Relaxed structures from a DFT study of the In vacancy at the perfect screw dislocation in InP (F-43m)

They can include metastable forms and reference structures, such as a clean host or a free molecule. Learned potentials proposed many of the starting structures, and made any amorphous part.

The defect in the perfect supercell (In287P288, net moment 1 μB), relaxed in r2SCAN:
575
Lattice="21.7031 -20.4618 0 21.7031 20.4618 0 0 0 16.707" pbc="T T T"
P 21.703 -17.902 0
In 24.116 -17.046 -0.001
P 16.881 -14.505 -0.001
In 19.292 -13.645 -0.001
P 12.058 -11.091 0.004
In 14.469 -10.234 0.001
P 14.47 -7.675 0.001
In 9.64 -6.824 0.003
P 9.642 -4.265 0.002
P 38.571 -4.264 0.006
In 4.815 -3.413 0.004
In 12.054 -3.409 0
P 4.818 -0.854 0.001
P 12.055 -0.85 0
P 40.987 -0.854 0.002
P 19.287 -0.844 0
In 7.229 0.001 0
In 14.466 0.007 0
In 43.399 0.002 0.001
P 7.232 2.56 -0.001
P 14.465 2.566 0.003
P 21.698 2.564 0.008
In 9.641 3.417 -0.001
In 16.872 3.433 0.006
In 24.111 3.414 0.003
In 38.58 3.396 -0.001
P 9.644 5.976 -0.001
P 16.868 5.993 0.018
P 24.109 5.971 0.015
P 31.352 5.95 0.002
In 12.055 6.833 0.002
In 19.282 6.838 0.024
In 26.522 6.82 0.007
In 33.761 6.812 0.001
P 12.057 9.388 0.003
P 19.271 9.392 0.035
P 26.52 9.377 0.014
In 21.683 10.232 0.026
In 28.934 10.225 0.007
P 21.674 12.79 0.021
P 28.93 12.784 0.007
In 24.09 13.639 0.01
P 24.104 16.197 0.007
In 19.278 17.049 0.006
In 14.367 10.525 0.217
In 16.563 13.642 0.232
In 35.468 -7.159 1.682
P 32.817 -7.667 1.984
In 27.804 -6.826 2.04
P 35.046 -4.499 1.991
In 32.584 -0.064 2.044
In 20.497 -17.051 2.089
P 20.503 -14.492 2.087
P 27.737 -14.489 2.086
In 15.675 -13.648 2.087
In 22.915 -13.636 2.085
P 15.676 -11.088 2.088
P 22.923 -11.077 2.082
P 30.153 -11.077 2.084
In 18.088 -10.231 2.086
In 25.338 -10.224 2.077
In 32.557 -10.206 2.071
P 10.847 -7.677 2.093
P 18.092 -7.672 2.085
P 25.374 -7.666 2.062
In 13.261 -6.822 2.089
In 20.505 -6.816 2.081
P 6.023 -4.266 2.092
P 13.26 -4.264 2.088
P 20.497 -4.257 2.084
P 27.749 -4.268 2.058
In 8.435 -3.412 2.09
In 15.672 -3.407 2.086
In 22.909 -3.406 2.077
In 30.161 -3.422 2.051
In 37.355 -3.415 2.076
P 1.201 -0.852 2.089
P 8.436 -0.853 2.088
P 30.154 -0.866 2.06
P 37.376 -0.86 2.088
P 15.671 -0.849 2.088
P 22.906 -0.848 2.086
In 3.613 0 2.09
In 10.848 0.002 2.088
In 18.081 0.012 2.089
In 25.318 0.003 2.079
In 39.786 -0.006 2.092
P 32.567 2.506 2.067
P 3.616 2.56 2.088
P 10.848 2.561 2.086
P 18.077 2.571 2.095
P 25.316 2.561 2.091
P 39.789 2.553 2.088
In 6.028 3.414 2.088
In 13.258 3.419 2.091
In 20.49 3.419 2.098
In 27.73 3.409 2.083
In 34.967 3.393 2.081
P 13.26 5.975 2.09
P 20.488 5.976 2.111
P 27.728 5.967 2.095
P 34.967 5.953 2.087
In 8.446 6.828 2.089
In 15.67 6.834 2.112
In 22.9 6.825 2.105
In 30.143 6.811 2.089
P 15.678 9.379 2.136
P 22.898 9.383 2.113
P 30.14 9.37 2.095
In 18.08 10.232 2.144
In 25.31 10.231 2.102
In 32.552 10.226 2.092
P 18.085 12.782 2.142
P 25.304 12.79 2.1
In 20.483 13.64 2.115
In 27.72 13.636 2.095
P 20.488 16.198 2.094
In 22.899 17.051 2.095
In 31.479 -6.845 4.044
P 29.028 -7.669 4.12
In 24.143 -6.819 4.148
P 31.385 -4.288 4.117
In 33.825 -3.517 4.05
In 26.536 -3.413 4.146
P 33.787 -0.933 4.125
In 28.945 -0.007 4.148
P 14.51 12.76 4.137
P 21.704 -17.903 4.177
In 24.115 -17.049 4.176
P 16.883 -14.496 4.176
P 24.118 -14.49 4.175
In 19.295 -13.639 4.175
In 26.53 -13.637 4.173
P 12.057 -11.09 4.179
P 19.299 -11.08 4.173
P 26.536 -11.078 4.169
In 14.469 -10.234 4.177
In 21.712 -10.226 4.169
In 28.947 -10.225 4.165
P 14.47 -7.675 4.178
P 21.725 -7.667 4.164
In 9.637 -6.825 4.182
In 16.883 -6.819 4.175
P 9.64 -4.266 4.179
P 16.879 -4.26 4.175
P 24.122 -4.26 4.16
P 38.584 -4.282 4.163
In 4.817 -3.413 4.181
In 12.053 -3.412 4.177
In 19.289 -3.402 4.173
P 4.819 -0.854 4.178
P 12.053 -0.853 4.177
P 26.53 -0.854 4.16
P 40.995 -0.856 4.179
P 19.285 -0.842 4.18
In -0.002 0 4.178
In 7.231 -0.001 4.177
In 14.464 0.003 4.177
In 21.698 0.007 4.176
In 36.171 -0.008 4.169
P 36.173 2.55 4.173
P 7.233 2.557 4.176
P 14.464 2.561 4.179
P 21.695 2.566 4.188
P 28.94 2.551 4.166
In 9.644 3.411 4.176
In 16.875 3.417 4.192
In 24.108 3.415 4.181
In 31.359 3.384 4.154
In 38.584 3.408 4.175
P 31.353 5.947 4.172
P 9.649 5.968 4.176
P 16.873 5.972 4.206
P 24.106 5.973 4.194
In 12.058 6.832 4.178
In 19.285 6.823 4.207
In 26.519 6.822 4.185
In 33.761 6.812 4.174
P 12.075 9.383 4.16
P 19.291 9.377 4.226
P 26.516 9.38 4.193
In 14.505 10.218 4.237
In 21.698 10.235 4.209
In 28.932 10.225 4.185
P 21.695 12.792 4.209
P 28.926 12.784 4.187
In 16.904 13.61 4.242
In 24.106 13.64 4.197
P 24.108 16.198 4.183
In 19.281 17.046 4.181
P 25.353 -7.669 6.235
P 32.578 -7.683 6.201
In 27.775 -6.824 6.201
In 34.989 -6.836 6.206
P 27.749 -4.266 6.228
P 34.983 -4.281 6.204
In 22.912 -3.407 6.25
In 30.166 -3.425 6.201
In 37.39 -3.419 6.242
P 30.154 -0.866 6.23
In 32.572 -0.036 6.206
P 32.564 2.528 6.241
In 10.864 10.222 6.239
In 20.499 -17.049 6.265
P 20.5 -14.491 6.264
P 27.732 -14.494 6.262
In 15.677 -13.642 6.264
In 22.912 -13.638 6.262
P 15.679 -11.083 6.265
P 22.915 -11.079 6.259
P 30.151 -11.084 6.252
In 18.092 -10.228 6.263
In 25.327 -10.227 6.253
P 10.846 -7.678 6.271
P 18.098 -7.669 6.261
In 13.26 -6.823 6.267
In 20.513 -6.815 6.255
P 6.021 -4.267 6.271
P 13.26 -4.264 6.266
P 20.499 -4.256 6.259
In 8.434 -3.414 6.268
In 15.672 -3.407 6.265
P 1.204 -0.852 6.268
P 8.435 -0.855 6.267
P 37.382 -0.859 6.256
P 15.67 -0.849 6.267
P 22.908 -0.848 6.261
In 3.615 -0.001 6.267
In 10.847 -0.002 6.266
In 18.08 0.012 6.273
In 25.322 0.001 6.251
In 39.79 0 6.263
P 3.616 2.558 6.265
P 10.848 2.556 6.266
P 18.076 2.572 6.288
P 25.318 2.56 6.266
P 39.791 2.558 6.264
In 6.027 3.41 6.264
In 13.258 3.412 6.268
In 20.49 3.418 6.282
In 27.732 3.409 6.256
In 34.968 3.406 6.258
P 13.26 5.969 6.268
P 20.486 5.975 6.3
P 27.728 5.967 6.271
P 34.968 5.964 6.264
In 8.44 6.821 6.26
In 15.673 6.817 6.302
In 22.899 6.826 6.287
In 30.146 6.806 6.263
P 15.68 9.368 6.338
P 22.897 9.384 6.302
P 30.14 9.367 6.272
In 18.086 10.23 6.316
In 25.311 10.231 6.286
In 32.552 10.225 6.269
P 18.097 12.785 6.342
P 25.302 12.79 6.293
In 20.5 13.642 6.306
In 27.719 13.636 6.28
P 20.495 16.199 6.271
In 22.904 17.052 6.271
In 26.526 -13.641 8.349
P 26.529 -11.083 8.343
In 21.711 -10.227 8.349
In 28.94 -10.233 8.333
P 21.724 -7.668 8.343
P 28.94 -7.675 8.313
In 24.143 -6.82 8.33
In 31.344 -6.82 8.264
P 24.121 -4.262 8.335
P 31.351 -4.264 8.303
P 38.583 -4.261 8.345
In 26.532 -3.414 8.316
In 33.759 -3.405 8.266
P 26.532 -0.856 8.335
P 33.764 -0.854 8.317
In 28.945 -0.003 8.318
In 36.176 -0.001 8.337
P 28.941 2.553 8.341
P 36.175 2.556 8.347
In 31.36 3.386 8.336
P 12.055 9.377 8.342
P 21.703 -17.903 8.354
In 24.114 -17.051 8.353
P 16.884 -14.493 8.353
P 24.115 -14.493 8.351
In 19.296 -13.638 8.353
P 12.059 -11.089 8.357
P 19.298 -11.08 8.352
In 14.471 -10.233 8.354
P 14.473 -7.674 8.354
In 9.637 -6.825 8.361
In 16.887 -6.819 8.351
P 9.641 -4.266 8.357
P 16.881 -4.26 8.352
In 4.815 -3.415 8.36
In 12.053 -3.411 8.355
In 19.292 -3.402 8.351
P 4.817 -0.856 8.357
P 12.054 -0.852 8.356
P 40.994 -0.852 8.353
P 19.288 -0.841 8.361
In -0.001 0.001 8.355
In 7.229 -0.003 8.356
In 14.465 0.006 8.356
In 21.702 0.006 8.353
P 7.231 2.556 8.354
P 14.464 2.565 8.36
P 21.697 2.565 8.369
In 9.643 3.409 8.353
In 16.871 3.433 8.382
In 24.111 3.414 8.358
In 38.585 3.412 8.351
P 31.354 5.948 8.351
P 9.643 5.967 8.35
P 16.863 5.995 8.411
P 24.106 5.972 8.375
In 12.054 6.82 8.353
In 19.28 6.831 8.392
In 26.521 6.819 8.363
In 33.763 6.814 8.354
P 19.274 9.389 8.417
P 26.517 9.378 8.375
In 14.46 10.24 8.404
In 21.688 10.236 8.394
In 28.933 10.222 8.363
P 14.458 12.796 8.354
P 21.671 12.794 8.416
P 28.925 12.782 8.369
In 16.868 13.645 8.408
In 24.09 13.639 8.387
P 24.104 16.197 8.364
In 19.29 17.053 8.357
In 20.498 -17.05 10.442
P 20.501 -14.492 10.442
P 27.729 -14.494 10.439
In 15.677 -13.645 10.443
In 22.913 -13.638 10.441
P 15.678 -11.086 10.443
P 22.917 -11.08 10.439
P 30.137 -11.085 10.428
In 18.091 -10.23 10.441
In 25.331 -10.229 10.435
In 32.544 -10.234 10.415
P 10.851 -7.677 10.446
P 18.097 -7.671 10.439
P 25.341 -7.671 10.429
P 32.53 -7.676 10.361
In 13.264 -6.821 10.443
In 20.512 -6.818 10.434
In 27.756 -6.819 10.415
In 34.908 -6.781 10.397
P 6.021 -4.268 10.449
P 13.263 -4.262 10.443
P 20.502 -4.259 10.436
P 27.727 -4.263 10.411
P 34.96 -4.239 10.364
In 8.434 -3.413 10.446
In 15.674 -3.406 10.441
In 22.915 -3.41 10.428
In 30.127 -3.399 10.377
In 37.376 -3.401 10.418
P 1.197 -0.856 10.447
P 8.436 -0.853 10.445
P 22.912 -0.851 10.437
P 15.673 -0.846 10.444
P 30.143 -0.847 10.414
P 37.377 -0.848 10.431
In 3.61 -0.003 10.445
In 10.848 0.004 10.444
In 25.325 -0.002 10.427
In 32.563 -0.023 10.418
In 39.789 0.002 10.438
P 32.561 2.537 10.434
P 3.613 2.556 10.443
P 10.849 2.564 10.445
P 25.322 2.556 10.442
P 39.789 2.559 10.441
In 6.025 3.409 10.441
In 13.26 3.422 10.447
In 27.735 3.405 10.434
In 34.969 3.4 10.439
P 13.258 5.982 10.449
P 27.732 5.963 10.447
P 34.969 5.96 10.443
In 8.437 6.819 10.435
In 30.148 6.805 10.442
P 30.144 9.366 10.449
In 32.555 10.226 10.446
In 18.081 0.02 10.451
P 18.074 2.582 10.471
In 20.49 3.424 10.46
P 20.482 5.984 10.483
In 22.898 6.828 10.466
In 15.653 6.877 10.499
P 22.888 9.386 10.485
P 15.628 9.455 10.546
In 18.06 10.248 10.502
In 25.305 10.23 10.465
P 25.291 12.789 10.478
In 20.435 13.64 10.503
In 27.711 13.635 10.459
P 20.481 16.197 10.453
In 22.896 17.047 10.451
P 17.997 12.806 10.55
In 31.375 -6.783 12.442
In 33.733 -3.448 12.445
P 21.7 -17.906 12.532
In 24.113 -17.05 12.532
P 16.881 -14.501 12.532
P 24.119 -14.491 12.53
In 19.293 -13.643 12.531
In 26.532 -13.636 12.53
P 12.059 -11.09 12.534
P 19.297 -11.084 12.53
P 26.54 -11.077 12.525
In 14.471 -10.233 12.532
In 21.71 -10.229 12.527
In 28.952 -10.224 12.521
P 14.473 -7.674 12.531
P 21.719 -7.67 12.525
P 28.975 -7.666 12.512
In 9.641 -6.824 12.534
In 16.886 -6.819 12.527
In 24.135 -6.82 12.521
P 9.643 -4.265 12.533
P 16.882 -4.261 12.528
P 24.119 -4.262 12.519
P 38.565 -4.257 12.515
P 31.318 -4.241 12.474
In 4.812 -3.416 12.537
In 12.055 -3.408 12.531
In 19.293 -3.405 12.525
In 26.53 -3.41 12.508
P 4.817 -0.856 12.533
P 26.528 -0.854 12.518
P 33.766 -0.891 12.515
P 40.983 -0.855 12.532
P 12.056 -0.848 12.531
P 19.291 -0.846 12.532
In 7.229 0.001 12.533
In 14.467 0.01 12.532
In 21.704 0.004 12.527
In 28.939 -0.003 12.51
In 36.17 -0.017 12.524
In 43.398 -0.002 12.536
P 36.171 2.541 12.529
P 7.233 2.561 12.531
P 14.466 2.57 12.536
P 21.702 2.562 12.54
P 28.94 2.553 12.524
In 9.643 3.417 12.533
In 24.114 3.411 12.532
In 31.356 3.391 12.526
In 38.582 3.401 12.531
P 9.643 5.979 12.529
P 24.112 5.968 12.546
P 31.353 5.951 12.533
In 12.052 6.828 12.535
In 26.525 6.817 12.537
In 33.762 6.813 12.532
P 12.045 9.392 12.511
P 26.522 9.375 12.546
In 28.936 10.222 12.538
P 28.932 12.782 12.54
P 24.1 16.195 12.54
In 19.282 17.053 12.539
In 16.865 3.46 12.558
P 16.846 6.03 12.595
In 19.269 6.849 12.571
P 19.247 9.409 12.604
In 21.669 10.241 12.573
P 21.628 12.799 12.602
In 24.06 13.637 12.564
In 14.419 10.304 12.661
P 14.252 12.94 12.659
In 16.792 13.662 12.665
P 32.792 -7.531 14.482
P 34.909 -4.535 14.485
In 20.484 -17.067 14.62
P 20.495 -14.504 14.618
P 27.756 -14.468 14.616
In 15.675 -13.647 14.62
In 22.908 -13.644 14.618
P 15.677 -11.088 14.62
P 22.917 -11.083 14.615
P 30.203 -11.018 14.607
In 18.089 -10.231 14.618
In 25.331 -10.228 14.613
P 10.85 -7.677 14.622
P 18.093 -7.672 14.617
P 25.353 -7.67 14.609
In 13.263 -6.822 14.619
In 20.507 -6.818 14.613
In 27.771 -6.819 14.605
P 34.945 -6.807 14.554
P 6.023 -4.266 14.623
P 13.262 -4.263 14.618
P 20.499 -4.259 14.614
P 27.735 -4.263 14.598
In 37.349 -3.509 14.617
In 8.435 -3.411 14.621
In 15.674 -3.406 14.616
In 22.911 -3.408 14.609
In 30.143 -3.411 14.59
P 1.2 -0.855 14.622
P 8.438 -0.852 14.62
P 22.909 -0.85 14.616
P 30.144 -0.857 14.6
P 37.335 -0.931 14.61
P 15.673 -0.847 14.619
In 3.613 0.003 14.621
In 10.85 0.006 14.619
In 18.082 0.013 14.619
In 25.32 0.001 14.609
In 32.566 -0.038 14.608
In 39.755 -0.043 14.621
P 32.562 2.525 14.614
P 39.774 2.525 14.618
P 3.624 2.565 14.619
P 10.852 2.566 14.62
P 18.08 2.573 14.628
P 25.319 2.558 14.621
In 6.036 3.429 14.619
In 13.264 3.426 14.623
In 20.493 3.42 14.628
In 27.732 3.407 14.615
In 34.967 3.397 14.617
P 13.259 5.987 14.624
P 20.489 5.978 14.643
P 27.731 5.965 14.625
P 34.967 5.956 14.62
In 22.902 6.824 14.634
In 30.146 6.809 14.621
In 8.468 6.866 14.618
P 22.897 9.381 14.645
P 30.143 9.369 14.626
In 25.31 10.228 14.634
In 32.554 10.226 14.622
In 10.935 10.289 14.615
P 25.303 12.787 14.633
In 27.719 13.636 14.626
P 20.477 16.196 14.628
In 22.894 17.046 14.627
In 15.636 6.934 14.686
In 18.018 10.278 14.688
In 20.37 13.639 14.694
P 15.576 9.524 14.794
P 17.906 12.833 14.804
P 24.124 -14.487 16.704
In 26.538 -13.631 16.703
P 19.297 -11.085 16.705
P 26.552 -11.071 16.696
In 21.709 -10.229 16.703
In 28.966 -10.218 16.698
P 21.719 -7.67 16.701
P 29.058 -7.661 16.656
In 16.883 -6.82 16.705
In 24.136 -6.819 16.695
In 31.506 -6.822 16.68
P 16.88 -4.261 16.705
P 24.119 -4.261 16.696
P 31.365 -4.274 16.663
In 33.812 -3.554 16.683
In 19.29 -3.403 16.702
In 26.53 -3.409 16.689
P 33.79 -0.968 16.659
P 26.526 -0.852 16.696
In 21.7 0.006 16.704
In 28.938 -0.004 16.691
In 36.17 -0.031 16.701
P 36.17 2.53 16.7
P 28.938 2.553 16.702
In 31.356 3.389 16.701
